Relaxed structures from a DFT study of gaseous Si(iPr)F3; name: trifluoro(isopropyl)silane

They can include metastable forms and fragments. An ion may have rearranged or come apart. Learned potentials proposed many of the starting structures.

The neutral form of Si(iPr)F3 (3 C, 3 F, 7 H and 1 Si atoms, singlet), relaxed in ωB97X-D3(BJ):
14
pbc="F F F"
Si 0.181 1.611 0.122
C 1.159 -0.961 -0.288
C -0.119 -0.118 -0.43
C -1.304 -0.731 0.334
H 1.472 -1.03 0.766
H 0.987 -1.987 -0.651
H 1.998 -0.535 -0.861
H -0.384 -0.053 -1.501
H -2.226 -0.143 0.205
H -1.504 -1.755 -0.021
H -1.091 -0.79 1.414
F 0.582 1.669 1.656
F 1.357 2.3 -0.691
F -1.105 2.523 -0.056

The cation of Si(iPr)F3 (3 C, 3 F, 7 H and 1 Si atoms, charge +1, doublet), relaxed in ωB97X-D3(BJ):
14
pbc="F F F"
Si 0.18 1.668 0.133
C 1.2 -0.911 -0.255
C -0.136 -0.276 -0.448
C -1.307 -0.683 0.381
H 1.451 -1.087 0.802
H 1.111 -1.914 -0.737
H 2.019 -0.403 -0.783
H -0.369 0.05 -1.486
H -2.173 -0.01 0.298
H -1.644 -1.652 -0.058
H -1.049 -0.877 1.433
F 0.519 1.559 1.643
F 1.359 2.152 -0.751
F -1.161 2.384 -0.171

The anion of Si(iPr)F3 (3 C, 3 F, 7 H and 1 Si atoms, charge -1, doublet), relaxed in ωB97X-D3(BJ):
14
pbc="F F F"
Si 0.446 1.672 0.315
C 1.139 -1.035 -0.338
C -0.042 -0.058 -0.351
C -1.264 -0.655 0.353
H 1.466 -1.243 0.697
H 0.875 -2.006 -0.803
H 2.005 -0.621 -0.879
H -0.307 0.14 -1.407
H -2.116 0.044 0.34
H -1.589 -1.601 -0.124
H -1.04 -0.867 1.411
F -0.07 1.466 1.931
F 1.341 2.131 -1.07
F -0.844 2.634 -0.075
